Relaxed structures from a DFT study of Al on Si's site at the Si core of the basal 30° Shockley partial in SiC (P63mc)

They can include metastable forms and reference structures, such as a clean host or a free molecule. Learned potentials proposed many of the starting structures, and made any amorphous part.

The defect in the dipole's cell (AlC448Si447, net moment 1 μB), relaxed in r2SCAN:
896
Lattice="19.1785 -20.1684 -0.681 18.2296 20.1684 0.7312 0 0 12.3107" pbc="T T T"
C 20.709 -0.311 0.017
Si 11.869 0.265 0.048
Si 17.146 0.311 0.035
Si 20.819 -2.199 0.138
C 15.396 -0.33 0.089
C 17.273 -17.957 0.185
Si 20.836 -17.332 0.191
C 20.889 -15.442 0.246
C 20.897 -5.354 0.244
Si 19.106 -4.729 0.231
C 19.053 -2.834 0.161
C 24.441 -2.796 0.194
Si 15.492 -2.219 0.195
Si 26.226 -2.146 0.221
C 15.555 -15.433 0.28
Si 19.115 -14.809 0.256
C 19.142 -12.913 0.288
C 24.503 -12.927 0.312
Si 15.586 -12.287 0.322
Si 20.927 -12.29 0.289
C 15.594 -10.403 0.323
C 20.933 -10.399 0.301
Si 17.37 -9.772 0.301
Si 22.715 -9.764 0.323
C 17.363 -7.879 0.284
C 22.706 -7.863 0.317
Si 15.583 -7.26 0.299
Si 20.919 -7.245 0.284
C 15.563 -5.375 0.272
Si 13.783 -4.755 0.312
Si 24.476 -4.696 0.282
C 13.743 -2.862 0.276
Si 10.25 -2.318 0.337
C 13.807 -12.902 0.361
C 10.258 -10.389 0.426
C 26.289 -10.405 0.383
Si 12.038 -9.773 0.375
Si 28.072 -9.77 0.449
C 12.034 -7.891 0.356
Si 10.254 -7.285 0.417
Si 26.286 -7.214 0.392
C 10.25 -5.413 0.421
C 26.282 -5.302 0.36
C 28.067 -7.857 0.475
Si 8.48 -4.784 0.495
Si 29.896 -4.704 0.537
C 8.487 -2.906 0.535
C 31.674 -5.353 0.592
C 29.941 -2.809 0.59
Si 4.999 -2.221 0.648
Si 8.668 0.248 0.591
C 3.22 -2.844 0.663
Si 31.754 -2.19 0.679
C 5.074 -0.327 0.747
C 31.889 -0.295 0.813
Si 3.326 0.312 0.774
Si 35.424 0.321 0.829
Si 30.148 0.347 0.893
C 3.426 2.203 0.87
Si 7.051 2.787 0.936
C 8.848 2.115 0.989
C 30.208 2.245 1.015
Si 33.743 2.846 0.953
C 7.091 4.685 0.994
Si 5.304 5.338 0.962
Si 7.113 7.86 1.039
Si 10.699 5.296 1.122
Si 32.02 5.376 1.065
C 10.691 7.211 1.123
Si 28.483 2.964 1.156
C 28.493 4.827 1.157
Si 26.712 5.422 1.246
C 26.71 7.3 1.233
Si 12.474 7.852 1.205
Si 28.489 7.906 1.172
C 12.466 9.753 1.215
Si 24.927 10.4 1.228
C 24.929 12.282 1.223
Si 12.473 12.921 1.245
C 24.996 2.256 1.328
C 12.499 4.684 1.259
C 23.181 4.755 1.327
Si 16.078 5.349 1.329
Si 21.404 5.374 1.346
C 16.053 7.246 1.284
C 21.384 7.266 1.311
Si 17.829 7.876 1.305
Si 23.154 7.899 1.286
C 17.819 9.765 1.292
C 23.15 9.778 1.266
Si 14.25 10.389 1.26
Si 19.597 10.399 1.292
C 14.254 12.29 1.28
C 19.604 12.293 1.298
Si 17.828 12.915 1.306
Si 23.159 12.909 1.269
C 17.853 14.805 1.336
C 23.174 14.792 1.299
Si 16.082 15.438 1.334
Si 21.41 15.431 1.335
C 14.342 2.189 1.424
C 19.706 2.216 1.433
Si 12.525 2.786 1.355
Si 17.919 2.837 1.43
Si 23.223 2.867 1.381
C 17.866 4.726 1.361
C 16.133 17.334 1.394
Si 17.923 17.964 1.412
C 23.343 -0.297 1.534
Si 19.807 0.32 1.54
Si 25.076 0.357 1.485
C 18.005 19.859 1.49
C 18.059 -0.322 1.578
Si 14.453 0.298 1.602
C 19.933 -17.959 1.716
Si 18.169 -17.328 1.733
C 16.394 -2.846 1.733
C 21.729 -2.824 1.699
Si 18.15 -2.21 1.689
Si 23.501 -2.184 1.699
C 12.664 -0.352 1.695
C 18.217 -15.439 1.789
Si 16.448 -14.805 1.819
Si 21.794 -14.815 1.794
C 21.82 -12.916 1.826
Si 18.253 -12.29 1.832
Si 23.607 -12.294 1.849
C 18.261 -10.401 1.838
Si 20.04 -9.768 1.837
C 14.695 -7.88 1.846
C 20.031 -7.872 1.825
Si 18.249 -7.253 1.816
C 18.226 -5.365 1.781
C 23.581 -5.339 1.819
Si 16.442 -4.739 1.793
Si 21.782 -4.719 1.777
C 27.204 -2.727 1.829
Si 12.829 -2.234 1.808
C 16.473 -12.912 1.851
Si 12.925 -12.274 1.911
C 12.929 -10.396 1.905
C 23.61 -10.397 1.868
Si 14.704 -9.77 1.865
Si 25.394 -9.762 1.913
C 25.388 -7.85 1.92
Si 12.914 -7.265 1.883
Si 23.597 -7.233 1.86
C 12.895 -5.379 1.867
Si 11.114 -4.758 1.943
Si 27.19 -4.658 1.908
Si 9.365 -9.773 1.974
C 9.363 -7.897 1.962
Si 7.59 -7.275 2.022
Si 28.966 -7.226 2.032
C 7.598 -5.4 2.045
C 28.975 -5.321 2.048
C 11.068 -2.832 1.951
Si 5.839 -4.75 2.104
Si 7.666 -2.259 2.116
Si 29.059 -2.164 2.133
Si 32.581 -4.723 2.154
C 5.877 -2.856 2.162
C 32.631 -2.825 2.219
Si 2.349 -2.208 2.213
C 7.827 -0.367 2.194
Si 34.432 -2.201 2.259
C 2.421 -0.314 2.29
Si 0.669 0.319 2.311
Si 6.026 0.287 2.275
C 29.324 -0.33 2.396
C 34.523 -0.306 2.356
Si 32.765 0.329 2.386
C 6.126 2.175 2.443
Si 4.345 2.82 2.427
Al 27.626 0.527 2.548
C 32.848 2.22 2.486
C 4.396 4.713 2.485
Si 9.782 2.727 2.619
Si 31.096 2.864 2.556
C 9.793 4.645 2.625
C 31.127 4.753 2.609
Si 8.002 5.309 2.558
C 8.009 7.221 2.583
C 27.608 2.432 2.703
Si 29.37 5.42 2.691
C 29.378 7.298 2.702
Si 9.794 7.849 2.652
C 9.788 9.754 2.678
Si 11.57 10.391 2.744
Si 25.851 2.932 2.835
C 25.818 4.806 2.804
Si 13.396 5.329 2.8
Si 24.05 5.405 2.85
C 13.376 7.23 2.76
C 24.04 7.288 2.823
Si 15.155 7.865 2.811
Si 20.494 7.885 2.847
Si 25.817 7.905 2.778
C 15.145 9.758 2.806
C 20.486 9.771 2.83
C 25.816 9.779 2.759
Si 16.926 10.394 2.828
Si 22.263 10.403 2.81
C 11.57 12.299 2.769
C 16.932 12.291 2.841
C 22.268 12.291 2.811
Si 15.153 12.915 2.828
Si 20.496 12.915 2.838
C 11.608 2.136 2.897
C 22.354 2.23 2.938
C 15.192 4.713 2.869
C 20.527 4.736 2.897
Si 18.746 5.361 2.892
C 18.722 7.255 2.851
C 15.178 14.808 2.858
C 20.517 14.802 2.868
Si 18.75 15.436 2.885
C 18.796 17.33 2.941
C 25.962 -0.288 3.04
C 17.039 2.206 2.979
Si 15.24 2.824 2.952
Si 20.576 2.848 2.958
C 15.405 -0.334 3.134
C 20.697 -0.313 3.099
Si 17.151 0.31 3.092
Si 22.442 0.334 3.058
C 19.049 -2.835 3.242
Si 20.813 -2.201 3.218
C 17.272 -17.956 3.262
Si 20.838 -17.333 3.267
C 20.889 -15.442 3.323
Si 19.115 -14.809 3.333
C 15.564 -5.376 3.347
C 20.896 -5.355 3.323
Si 19.104 -4.73 3.31
C 13.743 -2.867 3.333
C 24.432 -2.808 3.271
Si 15.492 -2.222 3.26
Si 26.213 -2.128 3.293
Si 11.793 0.255 3.296
C 15.555 -15.433 3.357
C 13.808 -12.902 3.439
C 19.142 -12.913 3.365
C 24.5 -12.924 3.39
Si 15.587 -12.287 3.398
Si 20.927 -12.29 3.366
C 15.594 -10.403 3.398
C 20.933 -10.399 3.379
Si 17.37 -9.772 3.378
Si 22.714 -9.765 3.401
C 12.034 -7.891 3.433
C 17.363 -7.879 3.36
C 22.706 -7.864 3.396
Si 15.584 -7.261 3.376
Si 20.919 -7.246 3.363
C 26.279 -5.305 3.437
Si 13.784 -4.758 3.384
Si 24.472 -4.7 3.36
C 10.258 -10.387 3.505
C 26.289 -10.405 3.461
Si 12.038 -9.773 3.451
Si 28.072 -9.77 3.527
Si 10.254 -7.286 3.485
Si 26.285 -7.215 3.469
C 10.249 -5.415 3.492
C 28.067 -7.858 3.552
Si 8.477 -4.79 3.584
Si 29.893 -4.704 3.623
C 8.475 -2.917 3.645
Si 10.23 -2.316 3.598
C 31.673 -5.352 3.67
C 3.221 -2.844 3.735
C 29.935 -2.81 3.689
Si 5 -2.221 3.718
Si 31.746 -2.188 3.765
C 5.084 -0.327 3.79
Si 3.33 0.312 3.831
Si 8.595 0.262 3.84
C 31.866 -0.293 3.921
Si 35.425 0.322 3.907
C 3.429 2.202 3.945
Si 30.109 0.351 3.969
Si 7.037 2.803 4.021
Si 33.742 2.847 4.03
Si 5.301 5.343 4.041
C 8.813 2.138 4.085
C 30.204 2.243 4.096
C 7.083 4.695 4.074
Si 32.02 5.376 4.142
Si 7.112 7.859 4.117
C 10.219 -0.506 4.16
Si 28.473 2.945 4.217
C 28.49 4.818 4.25
Si 10.701 5.296 4.196
C 10.692 7.211 4.199
C 12.504 4.688 4.33
Si 26.712 5.421 4.321
C 26.71 7.3 4.311
Si 12.474 7.852 4.283
Si 28.488 7.909 4.25
C 12.466 9.752 4.292
C 23.15 9.779 4.344
Si 14.25 10.389 4.338
Si 24.927 10.401 4.305
C 24.93 12.283 4.299
Si 12.473 12.922 4.323
Si 23.159 12.91 4.345
C 24.991 2.26 4.398
Si 12.539 2.796 4.426
C 17.865 4.725 4.439
C 23.179 4.756 4.404
Si 16.077 5.348 4.407
Si 21.404 5.374 4.423
C 16.053 7.245 4.362
C 21.384 7.266 4.389
Si 17.828 7.876 4.383
Si 23.153 7.9 4.364
C 17.819 9.765 4.37
Si 19.597 10.399 4.37
C 14.254 12.29 4.357
C 19.604 12.293 4.377
Si 17.828 12.915 4.384
C 17.853 14.805 4.414
C 23.175 14.793 4.372
Si 16.082 15.438 4.412
Si 21.411 15.432 4.41
Si 25.079 0.36 4.521
C 14.359 2.191 4.497
C 19.704 2.215 4.513
Si 17.916 2.835 4.509
Si 23.222 2.867 4.455
C 16.133 17.333 4.471
Si 17.923 17.964 4.49
C 23.337 -0.294 4.611
Si 19.796 0.319 4.622
C 18.005 19.859 4.569
C 18.041 -0.321 4.66
Si 14.538 0.297 4.665
C 19.936 -17.96 4.793
Si 18.17 -17.329 4.81
C 16.383 -2.843 4.813
C 21.727 -2.824 4.777
Si 18.143 -2.21 4.767
Si 23.497 -2.18 4.77
C 12.849 -0.366 4.752
C 18.218 -15.439 4.866
Si 16.448 -14.804 4.896
Si 21.791 -14.811 4.873
C 16.472 -12.911 4.929
C 21.818 -12.914 4.904
Si 18.253 -12.289 4.909
Si 23.607 -12.295 4.927
C 18.26 -10.401 4.916
C 23.61 -10.397 4.947
Si 14.709 -9.776 4.943
Si 20.039 -9.768 4.915
C 14.707 -7.892 4.924
C 20.03 -7.872 4.903
Si 18.247 -7.253 4.895
Si 23.597 -7.234 4.939
C 12.929 -5.418 4.944
C 18.222 -5.364 4.86
C 23.579 -5.341 4.899
Si 16.437 -4.738 4.872
Si 21.782 -4.72 4.855
C 27.19 -2.736 4.902
Si 12.875 -2.261 4.882
Si 12.927 -12.271 4.989
C 12.93 -10.394 4.983
Si 25.394 -9.762 4.991
C 9.366 -7.889 5.04
C 25.388 -7.85 4.998
Si 12.931 -7.285 4.96
Si 11.155 -4.837 5.018
Si 27.185 -4.661 4.984
C 11.168 -3.008 5.02
Si 9.366 -9.769 5.053
Si 7.589 -7.277 5.101
Si 28.965 -7.228 5.11
C 7.59 -5.405 5.125
C 28.971 -5.325 5.127
Si 5.829 -4.756 5.182
Si 32.583 -4.724 5.231
C 5.844 -2.869 5.241
Si 7.603 -2.251 5.198
Si 29.017 -2.152 5.211
C 32.638 -2.828 5.294
Si 2.356 -2.209 5.29
Si 34.435 -2.201 5.336
C 7.616 -0.357 5.295
C 2.44 -0.313 5.366
C 34.53 -0.306 5.432
Si 0.677 0.318 5.388
Si 5.93 0.303 5.367
C 29.155 -0.261 5.485
Si 32.777 0.332 5.459
C 6.102 2.189 5.523
Si 4.335 2.832 5.507
C 32.85 2.222 5.564
Si 31.097 2.865 5.628
C 4.389 4.721 5.563
Si 8.004 5.31 5.635
Si 9.801 2.74 5.687
C 9.798 4.652 5.702
C 31.129 4.754 5.686
C 8.009 7.221 5.661
Si 9.794 7.848 5.729
C 27.59 2.376 5.773
Si 29.375 5.428 5.763
C 13.375 7.228 5.839
C 29.38 7.303 5.779
C 9.788 9.754 5.756
C 25.817 9.781 5.836
Si 11.57 10.391 5.822
C 11.57 12.299 5.847
C 10.245 -0.515 5.9
Si 25.835 2.929 5.902
C 15.191 4.712 5.95
C 25.822 4.8 5.88
Si 13.394 5.325 5.881
Si 24.051 5.402 5.925
C 18.722 7.255 5.929
C 24.043 7.286 5.9
Si 15.155 7.865 5.889
Si 20.494 7.885 5.925
Si 25.818 7.907 5.855
C 15.144 9.758 5.883
C 20.487 9.771 5.908
Si 16.926 10.394 5.906
Si 22.263 10.404 5.888
C 16.932 12.29 5.918
C 22.269 12.293 5.888
Si 15.154 12.914 5.906
Si 20.497 12.916 5.916
C 15.18 14.806 5.935
C 20.519 14.803 5.946
C 11.639 2.154 5.956
C 22.358 2.23 6.017
Si 15.237 2.823 6.033
Si 20.578 2.847 6.036
C 20.528 4.736 5.975
Si 18.747 5.361 5.97
Si 18.751 15.437 5.962
C 18.799 17.331 6.019
C 25.94 -0.285 6.065
Si 22.447 0.334 6.13
Si 27.584 0.556 6.133
C 17.036 2.206 6.061
C 15.396 -0.33 6.245
C 20.7 -0.313 6.178
Si 11.87 0.265 6.203
Si 17.147 0.311 6.191
C 17.272 -17.956 6.34
Si 20.837 -17.332 6.346
C 19.05 -2.835 6.318
C 24.428 -2.803 6.347
Si 20.814 -2.201 6.295
C 15.555 -15.433 6.435
C 20.889 -15.442 6.401
Si 19.115 -14.809 6.411
C 19.142 -12.913 6.443
Si 20.926 -12.29 6.445
C 17.363 -7.879 6.44
Si 20.918 -7.245 6.441
C 15.563 -5.375 6.428
C 20.896 -5.355 6.401
Si 19.104 -4.73 6.387
Si 24.471 -4.699 6.436
C 13.743 -2.862 6.432
Si 15.492 -2.219 6.351
Si 26.205 -2.139 6.358
C 13.808 -12.902 6.517
C 24.503 -12.927 6.468
Si 15.587 -12.287 6.477
C 15.594 -10.403 6.479
C 20.933 -10.399 6.457
C 26.289 -10.405 6.539
Si 12.038 -9.773 6.53
Si 17.37 -9.772 6.456
Si 22.714 -9.764 6.479
C 12.034 -7.891 6.511
C 22.706 -7.864 6.475
Si 15.583 -7.26 6.454
Si 26.285 -7.214 6.548
C 26.279 -5.302 6.516
Si 13.783 -4.755 6.467
Si 10.25 -2.318 6.492
C 10.258 -10.388 6.582
Si 28.071 -9.77 6.605
C 28.067 -7.858 6.631
Si 10.254 -7.285 6.572
C 10.25 -5.413 6.577
C 31.673 -5.351 6.747
Si 8.48 -4.784 6.651
Si 29.894 -4.7 6.693
C 8.487 -2.906 6.69
C 29.938 -2.801 6.749
Si 8.668 0.248 6.746
C 3.22 -2.844 6.818
Si 4.999 -2.221 6.804
Si 31.754 -2.192 6.835
C 5.075 -0.327 6.902
Si 3.326 0.312 6.929
C 31.881 -0.296 6.977
Si 30.143 0.347 7.041
Si 35.425 0.322 6.984
C 3.426 2.203 7.026
C 8.848 2.115 7.144
Si 7.051 2.787 7.092
Si 33.743 2.847 7.107
C 7.091 4.685 7.15
Si 5.304 5.338 7.118
C 30.204 2.244 7.169
Si 32.02 5.376 7.219
Si 7.113 7.859 7.195
Si 28.482 2.974 7.29
C 28.493 4.83 7.317
Si 10.699 5.296 7.277
C 10.691 7.211 7.278
Si 28.489 7.908 7.328
C 12.499 4.683 7.414
Si 26.712 5.422 7.397
C 16.054 7.246 7.439
C 26.71 7.299 7.388
Si 12.474 7.852 7.361
Si 23.155 7.897 7.441
C 12.466 9.753 7.37
C 17.819 9.765 7.447
C 23.15 9.777 7.422
Si 14.249 10.389 7.416
Si 19.597 10.399 7.448
Si 24.927 10.4 7.383
C 14.254 12.29 7.435
C 24.929 12.281 7.378
Si 12.473 12.922 7.4
Si 23.159 12.909 7.425
C 25 2.253 7.479
Si 12.525 2.786 7.51
Si 23.224 2.866 7.534
C 17.866 4.726 7.516
C 23.183 4.753 7.482
Si 16.078 5.349 7.484
Si 21.405 5.373 7.501
C 21.385 7.265 7.466
Si 17.829 7.876 7.46
C 19.604 12.293 7.454
Si 17.828 12.915 7.462
C 17.853 14.805 7.491
C 23.175 14.792 7.455
Si 16.082 15.438 7.489
Si 21.411 15.431 7.49
C 16.134 17.334 7.548
Si 25.074 0.354 7.609
C 14.342 2.189 7.58
C 19.707 2.216 7.59
Si 17.919 2.837 7.587
Si 17.924 17.964 7.567
C 18.006 19.859 7.645
C 18.06 -0.322 7.737
C 23.344 -0.298 7.697
Si 19.807 0.321 7.701
Si 18.15 -2.21 7.846
Si 14.453 0.298 7.758
C 19.933 -17.959 7.871
Si 18.169 -17.328 7.888
C 18.217 -15.439 7.944
Si 21.794 -14.815 7.95
C 18.226 -5.365 7.938
Si 16.442 -4.739 7.949
Si 21.782 -4.719 7.934
C 16.394 -2.846 7.89
C 21.729 -2.823 7.856
Si 23.501 -2.183 7.852
C 12.664 -0.352 7.851
Si 16.449 -14.804 7.974
C 16.473 -12.912 8.007
C 21.82 -12.916 7.981
Si 18.253 -12.289 7.987
Si 23.607 -12.294 8.004
C 18.261 -10.401 7.994
C 23.611 -10.397 8.024
Si 14.704 -9.77 8.021
Si 20.04 -9.768 7.993
C 14.695 -7.88 8.002
C 20.031 -7.872 7.981
Si 12.914 -7.265 8.038
Si 18.248 -7.253 7.973
Si 23.598 -7.232 8.018
C 12.895 -5.379 8.023
C 23.581 -5.336 7.978
C 27.207 -2.721 7.976
Si 12.829 -2.234 7.964
Si 12.926 -12.273 8.067
C 12.929 -10.396 8.06
Si 9.365 -9.773 8.13
Si 25.394 -9.761 8.069
C 9.363 -7.897 8.117
C 25.388 -7.849 8.076
Si 11.114 -4.758 8.099
Si 27.191 -4.656 8.06
C 11.068 -2.832 8.106
Si 7.59 -7.275 8.177
Si 28.966 -7.226 8.186
C 7.598 -5.4 8.2
C 28.976 -5.32 8.202
Si 5.839 -4.75 8.259
Si 32.582 -4.723 8.309
C 5.877 -2.856 8.317
Si 7.666 -2.259 8.271
Si 29.053 -2.161 8.289
C 7.827 -0.367 8.35
C 32.634 -2.826 8.373
Si 2.349 -2.208 8.368
Si 34.434 -2.201 8.414
C 2.421 -0.314 8.445
Si 6.026 0.287 8.431
C 34.526 -0.306 8.51
Si 0.67 0.319 8.466
Si 32.77 0.33 8.541
Si 27.642 0.551 8.502
C 29.282 -0.293 8.588
C 6.126 2.175 8.598
C 32.849 2.221 8.64
Si 4.345 2.82 8.582
C 4.396 4.713 8.64
Si 31.098 2.865 8.709
Si 8.002 5.309 8.713
C 8.009 7.221 8.739
Si 9.782 2.727 8.774
C 9.792 4.645 8.78
C 31.128 4.752 8.764
Si 29.373 5.422 8.846
Si 9.794 7.848 8.807
C 9.788 9.754 8.833
C 27.625 2.37 8.858
C 13.376 7.23 8.915
C 29.378 7.298 8.858
Si 25.819 7.904 8.934
C 25.816 9.778 8.914
Si 11.57 10.391 8.899
C 11.57 12.299 8.925
Si 25.856 2.92 8.985
C 15.192 4.713 9.024
C 25.83 4.792 8.957
Si 13.396 5.329 8.955
Si 18.747 5.361 9.048
Si 24.056 5.398 9.004
C 18.722 7.255 9.006
C 24.045 7.282 8.978
Si 15.155 7.866 8.966
Si 20.495 7.885 9.003
C 15.145 9.759 8.961
C 20.487 9.771 8.985
Si 16.926 10.394 8.984
Si 22.263 10.403 8.965
C 16.933 12.291 8.996
C 22.268 12.291 8.966
Si 15.153 12.915 8.983
Si 20.496 12.915 8.993
C 15.179 14.807 9.013
C 20.517 14.802 9.023
Si 18.75 15.436 9.04
C 11.608 2.136 9.052
C 17.038 2.206 9.135
C 22.36 2.23 9.095
Si 15.24 2.824 9.108
Si 20.578 2.847 9.114
C 20.529 4.736 9.053
C 18.796 17.33 9.096
C 26.066 -0.245 9.168
Si 17.15 0.311 9.249
Si 22.454 0.336 9.217
C 15.404 -0.334 9.29
C 20.706 -0.311 9.26
C 17.273 -17.956 9.417
Si 20.838 -17.333 9.422
C 19.052 -2.833 9.399
C 24.451 -2.788 9.423
Si 15.492 -2.222 9.416
Si 20.817 -2.199 9.375
Si 26.239 -2.121 9.443
C 15.556 -15.433 9.512
C 20.889 -15.442 9.478
Si 19.115 -14.809 9.488
C 19.142 -12.913 9.521
C 24.501 -12.924 9.545
Si 20.927 -12.29 9.522
C 20.933 -10.399 9.535
Si 17.37 -9.772 9.533
C 17.363 -7.879 9.516
Si 15.584 -7.261 9.531
Si 20.919 -7.245 9.519
C 15.564 -5.376 9.502
C 20.897 -5.354 9.48
Si 13.784 -4.758 9.54
Si 19.105 -4.729 9.466
Si 24.48 -4.691 9.513
C 13.743 -2.867 9.489
Si 11.793 0.255 9.451
C 13.808 -12.902 9.594
Si 15.587 -12.287 9.553
C 15.594 -10.403 9.553
C 26.289 -10.405 9.616
Si 12.038 -9.773 9.606
Si 22.715 -9.764 9.556
C 12.034 -7.892 9.588
C 22.706 -7.863 9.552
Si 10.254 -7.286 9.641
Si 26.286 -7.213 9.624
C 10.248 -5.415 9.647
C 26.283 -5.3 9.591
C 10.257 -10.388 9.66
Si 28.072 -9.77 9.682
C 28.068 -7.857 9.707
Si 8.477 -4.79 9.739
C 31.674 -5.352 9.825
Si 29.895 -4.704 9.774
C 8.475 -2.917 9.801
C 29.94 -2.808 9.836
Si 10.23 -2.316 9.753
C 3.221 -2.844 9.89
Si 5 -2.221 9.873
Si 31.754 -2.189 9.919
C 5.084 -0.326 9.945
Si 3.33 0.312 9.986
Si 8.595 0.262 9.996
C 31.875 -0.294 10.07
Si 35.428 0.322 10.062
Si 30.128 0.354 10.126
C 3.429 2.202 10.1
C 8.813 2.138 10.24
Si 7.037 2.803 10.177
Si 33.744 2.848 10.185
C 7.083 4.695 10.229
Si 5.301 5.343 10.196
C 10.219 -0.506 10.315
C 30.214 2.241 10.253
Si 32.021 5.377 10.297
Si 7.112 7.859 10.272
Si 28.488 2.937 10.374
C 28.49 4.806 10.398
Si 10.701 5.296 10.351
C 10.692 7.211 10.354
Si 12.474 7.852 10.438
Si 28.489 7.908 10.405
C 12.466 9.752 10.448
C 12.504 4.688 10.485
Si 26.714 5.416 10.477
C 16.053 7.245 10.517
C 21.385 7.265 10.544
C 26.711 7.295 10.466
Si 17.829 7.876 10.538
Si 23.155 7.897 10.519
C 17.819 9.765 10.525
C 23.151 9.777 10.499
Si 14.25 10.389 10.493
Si 19.597 10.399 10.525
Si 24.927 10.401 10.46
C 14.254 12.29 10.513
C 19.604 12.292 10.532
C 24.93 12.282 10.455
Si 12.473 12.921 10.478
Si 17.828 12.915 10.54
Si 23.159 12.91 10.5
C 23.175 14.793 10.528
C 25.004 2.264 10.555
Si 12.538 2.796 10.582
Si 23.226 2.867 10.611
C 17.865 4.725 10.594
C 23.185 4.754 10.559
Si 16.077 5.348 10.562
Si 21.406 5.373 10.579
C 17.854 14.804 10.57
Si 16.082 15.438 10.567
Si 21.411 15.432 10.565
C 16.134 17.333 10.626
Si 17.924 17.964 10.645
Si 25.129 0.378 10.678
C 14.358 2.191 10.652
C 19.705 2.215 10.668
Si 17.916 2.835 10.664
C 18.007 19.859 10.723
C 18.043 -0.32 10.815
C 23.382 -0.289 10.765
Si 14.537 0.297 10.82
Si 19.799 0.32 10.777
C 19.936 -17.96 10.948
C 21.739 -2.819 10.931
Si 18.144 -2.209 10.923
Si 23.513 -2.176 10.927
C 12.848 -0.366 10.907
Si 18.17 -17.329 10.966
C 18.218 -15.439 11.022
Si 21.791 -14.811 11.028
Si 18.247 -7.252 11.05
C 18.223 -5.364 11.015
Si 16.437 -4.737 11.027
Si 21.786 -4.716 11.01
C 16.384 -2.842 10.968
Si 12.874 -2.261 11.037
Si 16.448 -14.805 11.052
C 16.472 -12.911 11.085
C 21.818 -12.914 11.06
Si 12.926 -12.273 11.144
Si 18.253 -12.289 11.065
Si 23.607 -12.294 11.083
C 12.93 -10.395 11.138
C 18.26 -10.401 11.071
C 23.611 -10.397 11.102
Si 14.708 -9.776 11.098
Si 20.039 -9.768 11.071
Si 25.395 -9.761 11.146
C 14.706 -7.893 11.079
C 20.03 -7.872 11.058
Si 12.931 -7.286 11.116
Si 23.599 -7.231 11.093
C 12.928 -5.418 11.1
C 23.584 -5.334 11.052
Si 27.189 -4.662 11.139
C 27.201 -2.731 11.059
Si 9.366 -9.769 11.208
C 9.366 -7.89 11.195
C 25.389 -7.848 11.153
Si 11.155 -4.837 11.173
C 11.168 -3.008 11.176
Si 7.589 -7.277 11.256
Si 28.966 -7.228 11.264
C 7.59 -5.405 11.28
C 28.974 -5.325 11.28
Si 5.829 -4.756 11.338
Si 32.584 -4.725 11.387
C 5.844 -2.869 11.397
C 32.639 -2.829 11.45
Si 7.603 -2.251 11.353
Si 2.356 -2.209 11.446
Si 29.031 -2.162 11.363
C 7.615 -0.357 11.45
Si 34.436 -2.201 11.491
C 2.44 -0.313 11.522
Si 0.677 0.318 11.543
Si 5.93 0.303 11.522
C 29.189 -0.273 11.625
C 34.535 -0.306 11.585
Si 32.784 0.332 11.612
C 6.102 2.189 11.678
C 32.854 2.222 11.718
Si 4.335 2.832 11.662
C 4.389 4.721 11.718
Si 9.801 2.74 11.842
Si 31.103 2.866 11.788
C 31.13 4.754 11.841
Si 8.004 5.31 11.79
C 8.009 7.221 11.817
C 27.6 2.371 11.929
C 9.798 4.652 11.857
Si 29.375 5.424 11.918
C 29.38 7.299 11.932
Si 9.794 7.848 11.885
C 9.788 9.754 11.911
C 25.826 4.796 12.038
Si 13.394 5.325 12.036
C 13.375 7.228 11.994
Si 15.155 7.865 12.044
Si 25.819 7.905 12.011
C 15.144 9.758 12.039
C 25.817 9.78 11.991
Si 11.571 10.391 11.977
Si 22.263 10.404 12.042
C 11.57 12.299 12.002
C 22.269 12.293 12.043
C 10.245 -0.515 12.055
C 11.639 2.154 12.112
Si 25.837 2.928 12.068
C 15.19 4.713 12.105
C 20.529 4.736 12.129
Si 18.747 5.361 12.125
Si 24.053 5.401 12.083
C 18.722 7.255 12.084
C 24.044 7.285 12.056
Si 20.495 7.885 12.08
C 20.487 9.771 12.063
Si 16.926 10.394 12.061
C 16.933 12.29 12.073
Si 15.154 12.914 12.061
Si 20.496 12.916 12.071
C 15.18 14.806 12.091
C 20.519 14.803 12.101
Si 18.751 15.437 12.118
Si 27.639 0.556 12.161
C 17.036 2.206 12.216
C 22.361 2.23 12.17
Si 15.236 2.823 12.188
Si 20.579 2.847 12.19
C 18.799 17.331 12.174
C 26 -0.272 12.263
Si 22.46 0.336 12.284
